Relaxed structures from a DFT study of As on Si's site at the 90° Shockley partial in Si (Fd-3m)

They can include metastable forms and reference structures, such as a clean host or a free molecule. Learned potentials proposed many of the starting structures, and made any amorphous part.

The defect in the dipole's cell (AsSi575, charge +1), relaxed in r2SCAN:
576
Lattice="18.8602 -18.9094 0.0129 21.0645 18.9094 -0.0214 0 0 15.3992" pbc="T T T"
Si 19.643 -16.147 0.018
Si 21.831 -15.346 0.019
Si 15.071 -12.995 0.015
Si 21.739 -12.989 0.014
Si 17.293 -12.202 0.017
Si 23.924 -12.161 0.012
Si 10.55 -9.864 0.017
Si 17.262 -9.836 0.013
Si 23.898 -9.819 0.009
Si 19.488 -9.052 0.012
Si 19.519 -6.691 0.012
Si 26.124 -6.7 0
Si 8.26 -5.884 0.01
Si 15.071 -5.896 0.005
Si 21.747 -5.901 0.008
Si 28.338 -5.934 0.02
Si 28.374 -3.59 0.032
Si 15.168 -3.53 0.004
Si 21.851 -3.542 0.009
Si 3.682 -2.756 0.02
Si 17.442 -2.756 0.005
Si 24.086 -2.752 0
Si 17.739 -0.406 0.013
Si 1.085 0.399 0.029
Si 19.977 0.398 -0.005
Si 20.259 2.748 0.006
Si 34.015 2.708 0.018
Si 7.34 2.79 0.001
Si 13.744 2.894 0.016
Si 29.328 3.434 0.046
Si 22.509 3.544 0.006
Si 36.227 3.549 0.005
Si 15.953 3.603 0.007
Si 29.361 5.832 0.022
Si 16.016 5.939 0.009
Si 22.617 5.902 0.004
Si 31.608 6.644 -0.001
Si 18.226 6.708 0.003
Si 24.861 6.678 0.007
Si 24.893 9.045 0.003
Si 11.641 9.059 -0.01
Si 18.25 9.054 0.004
Si 13.848 9.817 0.025
Si 20.458 9.846 -0.001
Si 27.128 9.828 0.015
Si 20.427 12.201 -0.006
Si 27.104 12.204 0.001
Si 16.018 12.922 -0.005
Si 22.634 12.994 -0.005
Si 22.539 15.353 -0.008
Si 18.124 16.144 -0.005
Si 30.591 -2.852 0.142
Si 3.35 -0.397 0.081
Si 7.63 0.428 0.071
Si 13.822 12.15 0.05
Si 13.349 0.611 0.263
Si 31.117 -0.611 0.659
Si 11.135 0.615 1.254
Si 33.323 -0.553 1.657
Si 11.72 -3.424 1.806
Si 10.578 2.866 1.76
Si 16.328 -16.14 1.943
Si 18.529 -15.341 1.944
Si 18.424 -12.986 1.939
Si 25.025 -12.958 1.923
Si 13.897 -12.254 1.938
Si 20.632 -12.196 1.937
Si 13.893 -9.861 1.93
Si 20.598 -9.841 1.933
Si 27.187 -9.818 1.907
Si 16.133 -9.062 1.94
Si 29.407 -9.096 1.926
Si 9.431 -9.041 1.943
Si 22.806 -9.041 1.935
Si 29.397 -6.774 1.933
Si 16.167 -6.685 1.941
Si 22.833 -6.691 1.932
Si 9.436 -6.636 1.93
Si 18.414 -5.907 1.938
Si 25.049 -5.909 1.926
Si 11.687 -5.823 1.869
Si 25.137 -3.557 1.928
Si 4.834 -3.535 1.949
Si 18.518 -3.543 1.94
As 33.75 -2.902 1.928
Si 20.769 -2.751 1.93
Si 14.057 -2.701 1.908
Si 21.045 -0.399 1.913
Si 27.606 -0.425 1.883
Si 23.317 0.391 1.863
Si 37.718 0.41 1.916
Si 23.619 2.74 1.919
Si 4.077 2.762 1.934
Si 16.967 2.755 1.937
Si 32.729 3.388 1.931
Si 19.193 3.546 1.933
Si 25.912 3.491 1.916
Si 6.228 3.609 1.905
Si 12.712 3.728 1.921
Si 32.721 5.805 1.921
Si 19.298 5.901 1.929
Si 25.988 5.868 1.921
Si 12.734 6.035 1.931
Si 14.949 6.734 1.935
Si 21.522 6.696 1.928
Si 8.344 6.768 1.862
Si 28.267 9.03 1.938
Si 14.954 9.062 1.946
Si 21.557 9.056 1.927
Si 17.153 9.839 1.93
Si 23.782 9.845 1.926
Si 17.128 12.183 1.927
Si 23.758 12.21 1.924
Si 19.318 12.982 1.923
Si 25.98 13.008 1.927
Si 19.222 15.33 1.915
Si 21.403 16.146 1.916
Si 21.087 18.504 1.926
Si 31.602 -6.029 2.021
Si 27.353 -2.782 1.957
Si 7.058 -2.706 1.956
Si 14.53 -0.373 2.009
Si 4.481 0.415 2.001
Si 16.748 0.401 1.961
Si 30.38 2.651 2.032
Si 28.249 6.63 1.96
Si 31.518 -3.703 2.09
Si 6.793 -0.34 2.107
Si 29.801 0.346 2.327
Si 11.234 -0.342 3.462
Si 34.264 0.337 3.693
Si 9.468 3.682 3.695
Si 26.09 -9.07 3.839
Si 12.776 -9.031 3.847
Si 26.091 -6.742 3.85
Si 12.793 -6.631 3.825
Si 24.074 -2.758 3.848
Si 10.659 -2.649 3.754
Si 24.292 -0.404 3.824
Si 36.575 -0.411 3.784
Si 1.106 0.407 3.847
Si 26.509 0.373 3.776
Si 33.985 2.707 3.826
Si 13.685 2.781 3.828
Si 22.523 3.54 3.845
Si 36.212 3.533 3.836
Si 22.629 5.904 3.848
Si 9.449 6.007 3.764
Si 24.875 6.683 3.844
Si 24.911 9.059 3.846
Si 27.147 12.252 3.847
Si 22.624 12.984 3.847
Si 22.521 15.34 3.842
Si 18.122 16.155 3.831
Si 19.649 -16.144 3.87
Si 21.835 -15.341 3.87
Si 15.064 -13.009 3.859
Si 21.735 -12.99 3.862
Si 17.289 -12.213 3.862
Si 23.927 -12.193 3.857
Si 10.548 -9.87 3.863
Si 23.89 -9.851 3.855
Si 17.262 -9.848 3.859
Si 19.488 -9.06 3.858
Si 19.521 -6.7 3.857
Si 28.307 -6.041 3.856
Si 15.055 -5.87 3.864
Si 21.745 -5.904 3.856
Si 8.323 -5.804 3.864
Si 28.332 -3.734 3.856
Si 34.847 -3.635 3.936
Si 15.128 -3.493 3.87
Si 21.848 -3.549 3.852
Si 8.311 -3.389 3.854
Si 3.657 -2.766 3.865
Si 17.422 -2.743 3.867
Si 3.337 -0.405 3.87
Si 17.723 -0.393 3.922
Si 13.431 0.424 3.901
Si 19.995 0.397 3.872
Si 20.272 2.748 3.855
Si 26.982 2.7 3.877
Si 7.295 2.892 3.857
Si 15.902 3.552 3.857
Si 29.355 5.823 3.916
Si 15.993 5.904 3.86
Si 31.607 6.635 3.855
Si 18.208 6.686 3.853
Si 11.642 6.77 3.852
Si 18.239 9.036 3.852
Si 11.636 9.09 3.86
Si 13.855 9.807 3.879
Si 20.447 9.835 3.852
Si 27.15 9.86 3.855
Si 13.836 12.13 3.919
Si 20.418 12.19 3.85
Si 16.017 12.933 3.858
Si 30.465 -2.857 4.043
Si 29.319 3.424 3.981
Si 7.704 0.602 4.123
Si 29.902 -0.606 4.535
Si 9.907 0.606 5.124
Si 27.689 -0.613 5.523
Si 10.445 2.85 5.628
Si 11.71 -3.434 5.739
Si 33.408 -0.423 5.721
Si 37.7 0.399 5.709
Si 8.356 6.746 5.714
Si 21.105 18.511 5.742
Si 16.301 -16.152 5.787
Si 18.51 -15.355 5.792
Si 18.413 -12.996 5.79
Si 25.022 -12.945 5.796
Si 13.941 -12.205 5.784
Si 20.623 -12.207 5.789
Si 20.587 -9.851 5.786
Si 13.915 -9.829 5.77
Si 27.192 -9.83 5.76
Si 22.795 -9.06 5.78
Si 29.398 -9.069 5.795
Si 9.43 -9.047 5.79
Si 16.151 -9.047 5.782
Si 16.181 -6.68 5.778
Si 22.816 -6.714 5.781
Si 29.392 -6.747 5.804
Si 9.434 -6.646 5.786
Si 31.597 -6.008 5.85
Si 18.426 -5.905 5.781
Si 25.027 -5.944 5.775
Si 11.681 -5.832 5.763
Si 4.819 -3.552 5.781
Si 25.091 -3.609 5.775
Si 18.532 -3.546 5.779
Si 27.302 -2.897 5.766
Si 20.782 -2.75 5.779
Si 33.688 -2.784 5.798
Si 7.028 -2.709 5.771
Si 14.018 -2.696 5.818
Si 21.064 -0.401 5.79
Si 4.319 0.408 5.822
Si 16.589 0.407 5.845
Si 23.302 0.404 5.772
Si 16.954 2.749 5.785
Si 4.08 2.773 5.783
Si 23.599 2.754 5.781
Si 19.189 3.539 5.777
Si 25.872 3.528 5.782
Si 32.857 3.508 5.787
Si 6.237 3.63 5.801
Si 12.658 3.582 5.754
Si 12.702 5.927 5.763
Si 19.296 5.898 5.777
Si 25.972 5.894 5.78
Si 32.785 5.882 5.774
Si 14.915 6.692 5.785
Si 21.523 6.687 5.774
Si 28.227 6.665 5.811
Si 14.936 9.032 5.801
Si 21.557 9.047 5.774
Si 28.258 9.05 5.787
Si 17.143 9.813 5.775
Si 23.782 9.833 5.773
Si 17.124 12.157 5.779
Si 23.752 12.198 5.769
Si 19.308 12.985 5.771
Si 25.973 12.993 5.77
Si 19.214 15.341 5.77
Si 21.402 16.148 5.764
Si 31.573 -3.688 5.906
Si 6.527 -0.375 5.883
Si 14.266 -0.334 5.947
Si 30.632 2.685 5.89
Si 31.225 0.378 6.18
Si 9.814 -0.374 7.309
Si 26.774 0.334 7.54
Si 10.408 -2.682 7.596
Si 24.452 -0.41 7.639
Si 34.52 0.376 7.605
Si 9.464 3.674 7.587
Si 9.44 5.997 7.641
Si 19.641 -16.148 7.718
Si 21.83 -15.347 7.719
Si 15.073 -12.993 7.715
Si 21.738 -12.99 7.713
Si 17.294 -12.2 7.717
Si 23.923 -12.161 7.712
Si 10.55 -9.864 7.716
Si 17.263 -9.835 7.712
Si 23.898 -9.82 7.708
Si 12.786 -9.052 7.698
Si 19.489 -9.051 7.711
Si 26.105 -9.04 7.685
Si 12.815 -6.666 7.675
Si 19.52 -6.691 7.711
Si 26.125 -6.7 7.7
Si 8.26 -5.884 7.71
Si 15.071 -5.896 7.705
Si 21.748 -5.901 7.708
Si 28.337 -5.933 7.723
Si 28.382 -3.588 7.73
Si 34.813 -3.637 7.687
Si 8.185 -3.511 7.699
Si 15.169 -3.53 7.704
Si 21.854 -3.542 7.707
Si 3.678 -2.757 7.719
Si 17.443 -2.756 7.704
Si 24.09 -2.752 7.699
Si 17.739 -0.406 7.713
Si 36.727 -0.409 7.664
Si 1.083 0.398 7.73
Si 19.977 0.399 7.695
Si 20.259 2.748 7.706
Si 27.023 2.694 7.667
Si 34.017 2.71 7.715
Si 7.339 2.79 7.701
Si 13.744 2.894 7.716
Si 29.33 3.434 7.748
Si 22.509 3.544 7.706
Si 15.953 3.604 7.707
Si 36.226 3.552 7.705
Si 29.362 5.831 7.722
Si 16.015 5.939 7.709
Si 22.617 5.902 7.704
Si 31.609 6.644 7.699
Si 11.645 6.737 7.683
Si 18.225 6.71 7.702
Si 24.861 6.678 7.707
Si 24.893 9.045 7.704
Si 11.642 9.059 7.691
Si 18.248 9.057 7.705
Si 13.847 9.821 7.726
Si 20.456 9.848 7.698
Si 27.128 9.828 7.715
Si 20.424 12.203 7.697
Si 27.104 12.204 7.702
Si 16.018 12.938 7.691
Si 22.632 12.995 7.695
Si 22.534 15.353 7.692
Si 18.105 16.137 7.691
Si 3.348 -0.398 7.78
Si 7.63 0.427 7.771
Si 13.826 12.153 7.761
Si 30.593 -2.851 7.861
Si 13.349 0.612 7.962
Si 31.134 -0.608 8.363
Si 11.135 0.615 8.954
Si 33.338 -0.603 9.36
Si 11.72 -3.424 9.505
Si 10.578 2.866 9.459
Si 16.326 -16.143 9.642
Si 18.527 -15.343 9.644
Si 18.424 -12.986 9.638
Si 25.023 -12.96 9.622
Si 13.898 -12.253 9.638
Si 20.631 -12.197 9.637
Si 13.894 -9.861 9.63
Si 20.598 -9.841 9.633
Si 27.185 -9.822 9.606
Si 16.134 -9.061 9.639
Si 29.403 -9.099 9.626
Si 9.432 -9.042 9.643
Si 22.806 -9.042 9.634
Si 29.398 -6.779 9.632
Si 16.167 -6.685 9.641
Si 22.833 -6.692 9.632
Si 9.436 -6.637 9.63
Si 18.415 -5.907 9.637
Si 25.049 -5.909 9.625
Si 11.687 -5.824 9.569
Si 25.139 -3.558 9.627
Si 4.832 -3.535 9.648
Si 18.52 -3.543 9.64
Si 33.744 -2.893 9.628
Si 20.771 -2.751 9.629
Si 14.057 -2.701 9.608
Si 21.046 -0.399 9.613
Si 27.61 -0.427 9.585
Si 23.318 0.391 9.563
Si 37.712 0.406 9.615
Si 23.62 2.74 9.618
Si 4.075 2.761 9.634
Si 16.967 2.755 9.636
Si 32.732 3.388 9.63
Si 19.192 3.547 9.633
Si 25.913 3.491 9.615
Si 6.227 3.607 9.605
Si 12.712 3.728 9.621
Si 32.722 5.803 9.621
Si 19.297 5.903 9.629
Si 25.988 5.868 9.621
Si 12.734 6.035 9.63
Si 14.949 6.736 9.635
Si 21.521 6.697 9.628
Si 8.341 6.766 9.562
Si 28.267 9.029 9.638
Si 14.954 9.063 9.646
Si 21.556 9.057 9.627
Si 17.152 9.846 9.629
Si 23.78 9.846 9.626
Si 17.119 12.188 9.627
Si 23.756 12.21 9.623
Si 19.31 12.988 9.622
Si 25.979 13.008 9.626
Si 19.213 15.338 9.614
Si 21.397 16.144 9.615
Si 21.082 18.503 9.626
Si 31.589 -6.013 9.721
Si 27.355 -2.784 9.657
Si 7.056 -2.706 9.656
Si 14.53 -0.373 9.709
Si 4.479 0.414 9.7
Si 16.748 0.401 9.661
Si 30.384 2.648 9.732
Si 28.25 6.629 9.66
Si 31.574 -3.689 9.79
Si 6.792 -0.34 9.806
Si 29.806 0.343 10.023
Si 11.234 -0.342 11.162
Si 34.254 0.341 11.372
Si 9.468 3.682 11.394
Si 26.088 -9.071 11.538
Si 12.777 -9.031 11.547
Si 26.09 -6.744 11.549
Si 12.793 -6.631 11.524
Si 24.075 -2.758 11.548
Si 10.659 -2.649 11.453
Si 24.293 -0.404 11.524
Si 36.566 -0.415 11.483
Si 1.104 0.406 11.545
Si 26.51 0.372 11.475
Si 33.987 2.707 11.527
Si 13.685 2.782 11.527
Si 22.523 3.54 11.544
Si 36.211 3.534 11.536
Si 22.629 5.904 11.547
Si 9.449 6.006 11.464
Si 24.875 6.683 11.543
Si 24.911 9.059 11.545
Si 20.415 12.193 11.546
Si 27.147 12.252 11.546
Si 22.621 12.985 11.546
Si 22.518 15.341 11.54
Si 18.109 16.149 11.536
Si 19.648 -16.145 11.569
Si 21.834 -15.341 11.57
Si 15.065 -13.009 11.558
Si 21.734 -12.991 11.562
Si 17.289 -12.212 11.561
Si 23.926 -12.194 11.557
Si 10.548 -9.871 11.563
Si 23.889 -9.852 11.555
Si 17.263 -9.847 11.559
Si 19.488 -9.06 11.558
Si 19.521 -6.7 11.556
Si 28.305 -6.042 11.552
Si 15.055 -5.87 11.564
Si 21.745 -5.904 11.555
Si 8.323 -5.804 11.564
Si 28.328 -3.735 11.561
Si 34.822 -3.615 11.576
Si 15.128 -3.492 11.569
Si 21.849 -3.55 11.552
Si 8.31 -3.389 11.553
Si 3.654 -2.766 11.565
Si 17.422 -2.743 11.566
Si 3.335 -0.406 11.57
Si 17.723 -0.393 11.621
Si 13.431 0.425 11.601
Si 19.995 0.397 11.571
Si 20.272 2.749 11.554
Si 26.983 2.699 11.577
Si 7.295 2.892 11.556
Si 15.902 3.553 11.557
Si 29.356 5.822 11.616
Si 15.993 5.905 11.559
Si 31.608 6.634 11.555
Si 18.207 6.688 11.553
Si 11.641 6.77 11.551
Si 18.237 9.04 11.551
Si 11.636 9.09 11.558
Si 13.854 9.812 11.577
Si 20.445 9.837 11.552
Si 27.15 9.86 11.555
Si 13.84 12.134 11.606
Si 16.016 12.953 11.56
Si 30.46 -2.868 11.721
Si 29.32 3.423 11.679
Si 7.703 0.602 11.823
Si 29.904 -0.618 12.23
Si 9.907 0.606 12.823
Si 27.691 -0.613 13.222
Si 10.445 2.85 13.327
Si 11.71 -3.434 13.438
Si 33.41 -0.424 13.406
Si 37.7 0.398 13.4
Si 8.356 6.746 13.414
Si 21.105 18.511 13.442
Si 16.301 -16.152 13.486
Si 18.51 -15.355 13.492
Si 18.413 -12.996 13.489
Si 25.022 -12.945 13.496
Si 13.941 -12.206 13.483
Si 20.623 -12.207 13.488
Si 20.587 -9.852 13.486
Si 13.915 -9.83 13.47
Si 27.192 -9.831 13.459
Si 22.795 -9.06 13.479
Si 29.398 -9.069 13.493
Si 9.43 -9.047 13.489
Si 16.151 -9.047 13.481
Si 16.181 -6.68 13.478
Si 22.815 -6.714 13.482
Si 29.392 -6.748 13.499
Si 9.434 -6.646 13.485
Si 31.596 -6.009 13.538
Si 18.425 -5.905 13.48
Si 25.026 -5.944 13.475
Si 11.681 -5.832 13.463
Si 4.819 -3.552 13.48
Si 25.088 -3.609 13.478
Si 18.532 -3.546 13.479
Si 27.297 -2.895 13.465
Si 20.782 -2.751 13.478
Si 33.688 -2.785 13.47
Si 7.028 -2.709 13.47
Si 14.018 -2.696 13.517
Si 21.063 -0.401 13.49
Si 4.319 0.408 13.521
Si 16.589 0.407 13.545
Si 23.301 0.404 13.471
Si 16.954 2.749 13.484
Si 4.08 2.773 13.482
Si 23.599 2.754 13.48
Si 19.189 3.539 13.476
Si 25.872 3.529 13.48
Si 32.857 3.506 13.486
Si 6.237 3.63 13.5
Si 12.658 3.582 13.454
Si 12.702 5.927 13.462
Si 19.296 5.898 13.476
Si 25.972 5.894 13.479
Si 32.785 5.881 13.475
Si 14.915 6.692 13.484
Si 21.523 6.687 13.473
Si 28.227 6.665 13.509
Si 14.936 9.032 13.497
Si 21.557 9.047 13.472
Si 28.258 9.05 13.487
Si 17.143 9.815 13.478
Si 23.781 9.833 13.472
Si 17.124 12.159 13.468
Si 23.752 12.198 13.467
Si 19.308 12.985 13.471
Si 25.973 12.993 13.47
Si 19.216 15.341 13.46
Si 21.404 16.148 13.468
Si 31.573 -3.688 13.589
Si 6.527 -0.375 13.583
Si 14.266 -0.334 13.646
Si 30.632 2.683 13.59
Si 31.228 0.374 13.872
Si 9.814 -0.374 15.009
Si 26.772 0.334 15.237
Si 34.842 -3.651 15.33
Si 10.408 -2.682 15.296
Si 24.45 -0.41 15.339
Si 34.529 0.37 15.287
Si 9.465 3.675 15.287
Si 9.441 5.997 15.341
Si 12.785 -9.052 15.397
Si 26.106 -9.039 15.385
Si 12.815 -6.666 15.374
Si 8.185 -3.51 15.398
Si 36.738 -0.404 15.364
Si 27.021 2.695 15.366
Si 11.646 6.737 15.382
